Relaxed crystal structures

Au2SnF8 (P-1), relaxed in r2SCAN:
{"group": "P-1", "cell": {"a": 5.07, "b": 5.808, "c": 6.102, "alpha": 94.79, "beta": 107.5, "gamma": 103.48}, "sites": [["Au", "2i", 0.2404, 0.6515, 0.5854], ["Sn", "1a", 0, 0, 0], ["F", "2i", 0.1819, 0.7549, 0.8851], ["F", "2i", 0.1873, 0.2225, 0.8453], ["F", "2i", 0.3176, 0.5668, 0.3076], ["F", "2i", 0.3456, 0.0883, 0.2906]]}

Au2SnF8 (C2/m), relaxed in r2SCAN:
{"group": "C2/m", "cell": {"a": 7.603, "b": 7.642, "c": 6.695, "beta": 115.74}, "sites": [["Au", "4e", 0.25, 0.25, 0], ["Sn", "2c", 0, 0, 0.5], ["F", "4i", 0.0703, 0, 0.2552], ["F", "4i", 0.3611, 0, 0.0912], ["F", "8j", 0.1975, 0.1847, 0.6666]]}

ZnAu2F8 (P21/c), relaxed in r2SCAN:
{"group": "P2_1/c", "cell": {"a": 5.517, "b": 5.509, "c": 10.777, "beta": 109.73}, "sites": [["Zn", "2a", 0, 0, 0], ["Au", "4e", 0.3673, 0.2057, 0.3367], ["F", "4e", 0.0674, 0.1004, 0.1914], ["F", "4e", 0.1657, 0.2052, 0.4561], ["F", "4e", 0.329, 0.6902, 0.5199], ["F", "4e", 0.4357, 0.7006, 0.2783]]}

MgAu2F8 (P21/c), relaxed in r2SCAN:
{"group": "P2_1/c", "cell": {"a": 5.494, "b": 5.543, "c": 10.694, "beta": 109.55}, "sites": [["Mg", "2a", 0, 0, 0], ["Au", "4e", 0.3715, 0.206, 0.3363], ["F", "4e", 0.0739, 0.0986, 0.19], ["F", "4e", 0.1671, 0.2109, 0.4553], ["F", "4e", 0.3251, 0.6866, 0.521], ["F", "4e", 0.4287, 0.6974, 0.2788]]}
